Relaxed surfaces of Cr2GeC (P63/mmc)

Miller indices refer to the conventional cell with roughly a = 2.9 Å, c = 23.7 Å. A slab's termination, or an adsorbate's site, needn't be the most stable one. Unless it was free, the lattice is the bulk crystal's, which may come from another functional.

A (10-10) slab (20 C, 40 Cr and 20 Ge atoms), relaxed in PBEsol:
80
Lattice="2.8823 0 0 0 24.1386 0 0 0 30.9211" pbc="T T F"
Ge 0 18.104 7.206
Cr 1.441 16.213 8.209
Cr 1.441 19.994 8.209
C 0 15.076 8.785
C 0 21.132 8.785
Ge 1.441 18.104 9.674
Cr 1.441 14.166 9.755
Cr 1.441 22.042 9.755
Ge 0 12.16 10.512
Cr 0 16.228 10.498
Cr 0 19.98 10.498
Ge 0 24.048 10.512
C 1.441 15.183 11.345
C 1.441 21.025 11.345
Cr 1.441 1.777 11.607
Cr 1.441 10.293 11.607
C 0 2.951 12.072
C 0 9.118 12.072
Cr 0 14.219 12.198
Ge 0 18.104 12.18
Cr 0 21.989 12.198
Cr 1.441 3.961 12.93
Cr 1.441 8.108 12.93
Ge 1.441 12.221 13.04
Cr 1.441 16.248 13.029
Cr 1.441 19.96 13.029
Ge 1.441 23.986 13.04
Ge 0 6.035 13.365
Cr 0 1.992 13.869
Cr 0 10.077 13.869
C 0 15.206 13.855
C 0 21.002 13.855
C 1.441 3.079 14.595
C 1.441 8.99 14.595
Cr 1.441 14.171 14.627
Cr 1.441 22.037 14.627
Ge 1.441 18.104 14.802
Cr 0 4.142 15.393
Cr 0 7.927 15.393
Ge 0 0 15.461
Ge 0 12.069 15.461
Cr 0 16.212 15.528
Cr 0 19.996 15.528
Ge 1.441 6.035 16.119
Cr 1.441 2.102 16.294
Cr 1.441 9.968 16.294
C 1.441 15.148 16.326
C 1.441 21.059 16.326
C 0 3.137 17.066
C 0 8.933 17.066
Cr 0 14.062 17.052
Cr 0 22.146 17.052
Ge 0 18.104 17.556
Ge 1.441 0.152 17.882
Cr 1.441 4.179 17.892
Cr 1.441 7.891 17.892
Ge 1.441 11.917 17.882
Cr 1.441 16.03 17.991
Cr 1.441 20.177 17.991
Cr 0 2.15 18.723
Ge 0 6.035 18.741
Cr 0 9.92 18.723
C 0 15.021 18.85
C 0 21.187 18.85
Cr 1.441 13.846 19.314
Cr 1.441 22.362 19.314
C 1.441 3.114 19.577
C 1.441 8.955 19.577
Ge 0 0.09 20.409
Cr 0 4.159 20.423
Cr 0 7.91 20.423
Ge 0 11.979 20.409
Cr 1.441 2.097 21.166
Ge 1.441 6.035 21.247
Cr 1.441 9.973 21.166
C 0 3.007 22.136
C 0 9.062 22.136
Cr 1.441 4.144 22.712
Cr 1.441 7.925 22.712
Ge 0 6.035 23.715

A (10-12) slab (20 C, 40 Cr and 20 Ge atoms), relaxed in PBEsol:
80
Lattice="2.8823 0 0 0 24.6495 0 0 0 28.1318" pbc="T T F"
Ge 0 17.257 7.073
Cr 1.441 15.252 7.748
C 0 14.023 8.098
Cr 1.441 18.891 8.412
Cr 1.441 0.523 8.462
Cr 1.441 12.942 8.871
C 0 1.582 9.031
Ge 0 10.827 9.233
C 0 19.934 9.163
Ge 1.441 22.952 9.193
Ge 1.441 16.824 9.557
Cr 1.441 8.784 9.963
Cr 0 14.832 9.996
Cr 1.441 2.342 10.116
C 0 7.545 10.194
Cr 1.441 20.691 10.225
Cr 0 0.213 10.598
C 1.441 13.644 10.62
Cr 0 18.569 10.699
Cr 1.441 6.382 10.841
Ge 0 4.29 10.91
Cr 0 12.532 11.273
C 1.441 1.115 11.565
Ge 0 22.559 11.583
Ge 1.441 10.411 11.725
C 1.441 19.461 11.707
Ge 0 16.39 12.005
Cr 0 8.135 12.144
Cr 1.441 14.38 12.467
Cr 0 1.949 12.579
C 1.441 6.923 12.644
Cr 0 20.289 12.693
Cr 1.441 24.408 12.985
C 0 13.199 13.079
Cr 0 5.723 13.223
Cr 1.441 18.118 13.151
Ge 1.441 3.708 13.598
Cr 1.441 12.033 13.637
C 0 0.591 13.974
Ge 0 9.797 14.066
Ge 1.441 22.122 14.066
C 0 19.003 14.158
Cr 1.441 7.561 14.494
Ge 1.441 15.886 14.534
Cr 0 13.871 14.908
Cr 1.441 1.476 14.98
C 0 6.395 15.053
Cr 1.441 19.835 15.147
Cr 0 23.954 15.438
C 1.441 12.671 15.488
Cr 0 17.644 15.553
Cr 1.441 5.214 15.665
Cr 0 11.459 15.988
Ge 0 3.203 16.127
C 1.441 0.132 16.425
Ge 1.441 9.183 16.407
Ge 0 21.685 16.548
C 1.441 18.479 16.567
Cr 0 7.062 16.858
Ge 0 15.303 17.222
Cr 1.441 13.211 17.291
Cr 0 1.025 17.432
C 1.441 5.95 17.512
Cr 0 19.38 17.534
C 0 12.049 17.938
Cr 1.441 23.552 17.906
Cr 1.441 17.252 18.016
Cr 0 4.762 18.136
Cr 1.441 10.81 18.169
Ge 1.441 2.77 18.575
Ge 0 8.767 18.899
Ge 1.441 21.291 18.938
C 0 24.309 18.969
C 0 18.012 19.101
Cr 1.441 6.651 19.261
Cr 1.441 0.703 19.72
Cr 1.441 19.071 19.67
C 0 5.571 20.034
Cr 1.441 4.342 20.384
Ge 0 2.337 21.059

A (0001) slab (4 C, 8 Cr and 4 Ge atoms), relaxed in PBEsol with the first 8 atoms held:
16
Lattice="2.8823 0 0 -1.4412 2.4962 0 0 0 36.362" pbc="T T F"
Ge 1.441 0.832 13.175
Cr 0 0 15.113
C 0 1.664 16.16
Cr 1.441 0.832 17.153
Ge 0 0 19.209
Cr 0 1.664 21.266
C 1.441 0.832 22.258
Cr 0 0 23.306
Ge 0 0 7.072
Cr 1.441 0.832 9.18
C 0 1.664 10.188
Cr 0 0 11.228
Ge 0 1.664 25.24
Cr 0 0 27.163
C 1.441 0.832 28.242
Cr 0 1.664 29.191

A (10-11) slab (20 C, 40 Cr and 20 Ge atoms), relaxed in PBEsol with the first 45 atoms held:
80
Lattice="2.8823 0 0 1.4412 24.2673 0 0 0 29.5914" pbc="T T F"
Cr 1.441 3.305 11.493
C 1.441 20.379 11.585
Cr 2.882 13.366 11.697
Cr 1.441 7.16 11.891
Cr 2.882 1.19 12.11
Ge 2.882 17.323 12.106
Ge 1.441 11.235 12.313
Ge 2.882 5.147 12.52
Cr 2.882 21.28 12.515
Cr 1.441 15.31 12.734
Cr 2.882 9.104 12.929
C 1.441 2.091 13.04
Cr 1.441 19.165 13.133
C 2.882 14.182 13.454
Ge 1.441 23.24 13.554
C 1.441 8.031 13.654
Cr 2.882 3.048 13.976
C 2.882 20.122 14.068
Cr 1.441 13.11 14.18
Cr 2.882 6.903 14.374
Cr 1.441 0.933 14.593
Ge 1.441 17.066 14.589
Ge 2.882 10.978 14.796
Ge 1.441 4.89 15.003
Cr 1.441 21.023 14.998
Cr 2.882 15.053 15.217
Cr 1.441 8.847 15.412
C 2.882 1.834 15.523
Cr 2.882 18.909 15.616
C 1.441 13.925 15.937
Ge 2.882 22.984 16.037
C 2.882 7.774 16.137
Cr 1.441 2.791 16.459
C 1.441 19.865 16.551
Cr 2.882 12.853 16.663
Cr 1.441 6.647 16.857
Cr 2.882 0.676 17.076
Ge 2.882 16.81 17.072
Ge 1.441 10.721 17.279
Ge 2.882 4.633 17.486
Cr 2.882 20.767 17.481
Cr 1.441 14.796 17.7
Cr 2.882 8.59 17.895
C 1.441 1.578 18.006
Cr 1.441 18.652 18.099
Ge 2.882 17.766 7.164
Cr 1.441 15.812 7.987
Cr 1.441 19.519 8.348
C 2.882 14.608 8.428
C 2.882 20.614 9.016
Cr 1.441 13.587 9.274
Ge 1.441 17.537 9.658
Ge 2.882 11.47 9.836
Cr 1.441 1.295 10.008
Cr 1.441 21.442 10.028
Cr 2.882 15.562 10.253
C 2.882 2.416 10.474
Cr 1.441 9.434 10.69
Cr 2.882 19.377 10.658
C 1.441 14.421 10.964
Ge 2.882 23.345 10.972
C 2.882 8.227 11.086
C 2.882 13.73 18.506
Ge 1.441 22.82 18.47
C 1.441 7.536 18.626
Cr 2.882 2.556 18.939
Cr 1.441 12.523 18.901
C 2.882 19.521 19.1
Cr 2.882 6.397 19.339
Cr 1.441 0.508 19.637
Cr 1.441 20.656 19.674
Ge 2.882 10.488 19.755
Ge 1.441 4.426 19.926
Cr 1.441 8.373 20.316
C 2.882 1.351 20.609
Ge 2.882 22.474 20.722
C 2.882 7.354 21.163
Cr 1.441 2.471 21.253
Cr 1.441 6.149 21.603
Ge 2.882 4.211 22.442

A (10-13) slab (20 C, 40 Cr and 20 Ge atoms), relaxed in PBEsol with the first 32 atoms held:
80
Lattice="2.8823 0 0 1.4412 25.2735 0 0 0 27.6129" pbc="T T F"
Cr 2.882 11.519 11.745
Cr 1.441 19.858 11.718
Ge 1.441 9.308 11.93
Cr 2.882 17.663 11.908
Cr 2.882 0.954 11.952
Cr 2.882 7.098 12.115
Cr 2.882 24.033 12.142
C 1.441 5.903 12.616
Ge 2.882 15.319 12.923
C 1.441 18.417 13.013
Cr 2.882 4.656 13.1
Cr 1.441 13.221 13.144
Ge 2.882 21.575 13.122
C 1.441 24.734 13.231
Ge 1.441 2.559 13.321
C 2.882 11.974 13.628
Cr 1.441 10.78 14.129
Cr 2.882 19.118 14.102
Cr 1.441 0.215 14.336
Ge 2.882 8.569 14.314
Cr 1.441 16.923 14.292
Cr 1.441 6.358 14.499
Cr 1.441 23.293 14.526
C 2.882 5.164 15
Ge 1.441 14.579 15.307
C 2.882 17.677 15.397
Cr 1.441 3.917 15.484
Cr 2.882 12.482 15.528
Ge 1.441 20.836 15.506
C 2.882 23.994 15.615
Ge 2.882 1.819 15.705
C 1.441 11.234 16.012
Cr 2.882 18.89 7.461
Ge 2.882 16.545 7.723
Cr 2.882 25.168 7.739
C 1.441 19.908 8.127
Ge 2.882 22.892 8.337
C 2.882 0.916 8.388
Cr 1.441 14.62 8.606
C 2.882 13.368 8.798
Cr 2.882 20.552 9.276
Cr 1.441 12.202 9.431
Cr 1.441 1.588 9.544
Ge 2.882 10.039 9.54
Cr 1.441 18.403 9.533
Cr 1.441 24.707 9.816
Cr 1.441 7.886 9.983
C 2.882 6.637 10.144
Ge 1.441 16.106 10.46
C 2.882 19.167 10.634
Ge 2.882 3.37 10.665
Ge 1.441 22.307 10.716
Cr 1.441 5.45 10.756
Cr 2.882 13.975 10.764
C 1.441 0.236 10.871
C 1.441 12.711 11.241
Cr 1.441 18.414 16.448
Cr 2.882 10.017 16.458
Ge 1.441 7.767 16.626
Cr 1.441 24.764 16.718
Cr 2.882 16.208 16.765
Cr 2.882 5.618 16.866
Cr 2.882 22.606 16.979
C 1.441 4.439 17.389
Cr 1.441 11.726 17.838
Ge 2.882 13.824 17.796
Cr 2.882 3.182 17.861
C 1.441 16.938 17.87
Ge 2.882 20.274 17.896
Ge 1.441 1.131 18.053
C 1.441 23.254 18.106
C 2.882 10.503 18.411
Cr 2.882 17.999 18.498
Cr 1.441 9.238 18.554
Cr 2.882 24.22 18.957
Ge 2.882 7.105 19.055
Cr 1.441 4.93 19.205
C 2.882 3.763 19.837
Cr 1.441 2.495 20.03
Ge 2.882 0.424 20.469

A (10-14) slab (20 C, 40 Cr and 20 Ge atoms), relaxed in PBEsol:
80
Lattice="2.8823 0 0 0 26.1221 0 0 0 26.6382" pbc="T T F"
Ge 0 15.888 7.489
Cr 0 18.254 7.48
Cr 1.441 13.878 8.183
C 1.441 19.221 8.221
C 0 12.616 8.279
Cr 0 24.442 8.257
Ge 0 22.147 8.66
Ge 0 9.247 8.786
Cr 1.441 11.409 8.838
C 1.441 25.46 8.94
C 0 5.815 9.123
Cr 1.441 7.087 9.119
Ge 0 2.458 9.291
Cr 0 19.762 9.423
Cr 1.441 4.537 9.541
Cr 1.441 17.603 9.492
Ge 1.441 15.223 10.149
Cr 0 26.095 10.085
Cr 0 13.088 10.288
Cr 1.441 23.906 10.292
C 1.441 11.803 10.681
C 0 18.259 10.658
Ge 1.441 21.399 10.983
Cr 0 6.066 11.126
Ge 1.441 8.395 11.126
Cr 0 10.57 11.089
C 1.441 4.79 11.41
C 0 24.598 11.411
Ge 1.441 1.467 11.594
Cr 0 3.513 11.759
Cr 0 16.618 11.753
Cr 1.441 18.821 11.814
Ge 0 14.218 12.532
Cr 0 22.975 12.507
Cr 1.441 12.165 12.63
Cr 1.441 25.175 12.591
C 1.441 17.249 12.948
C 0 10.874 12.976
Cr 1.441 5.061 13.342
Ge 0 7.336 13.319
Cr 1.441 9.612 13.296
Ge 0 20.397 13.319
C 0 3.799 13.662
C 1.441 23.546 13.69
Cr 1.441 2.508 14.008
Cr 1.441 15.62 14.047
Ge 0 0.455 14.106
Cr 0 17.82 14.131
Cr 1.441 21.974 14.824
Cr 0 11.16 14.879
Cr 0 24.177 14.885
Ge 1.441 13.206 15.044
C 1.441 9.883 15.228
C 0 16.197 15.227
Cr 0 4.102 15.549
Ge 1.441 6.277 15.512
Cr 0 8.607 15.512
Ge 1.441 19.396 15.655
C 1.441 2.87 15.958
C 0 22.536 15.98
Cr 1.441 16.889 16.346
Cr 0 1.584 16.351
Ge 1.441 25.572 16.489
Cr 0 14.7 16.553
Cr 1.441 10.136 17.097
Cr 1.441 23.192 17.146
Cr 0 21.033 17.215
Ge 0 12.215 17.347
Cr 1.441 7.586 17.519
C 0 8.858 17.515
C 1.441 15.335 17.698
Cr 1.441 3.264 17.8
Ge 0 5.426 17.853
Ge 0 18.648 17.979
C 0 2.056 18.359
Cr 0 16.353 18.381
C 1.441 21.574 18.418
Cr 1.441 0.795 18.456
Ge 0 24.907 19.149
Cr 0 22.541 19.158
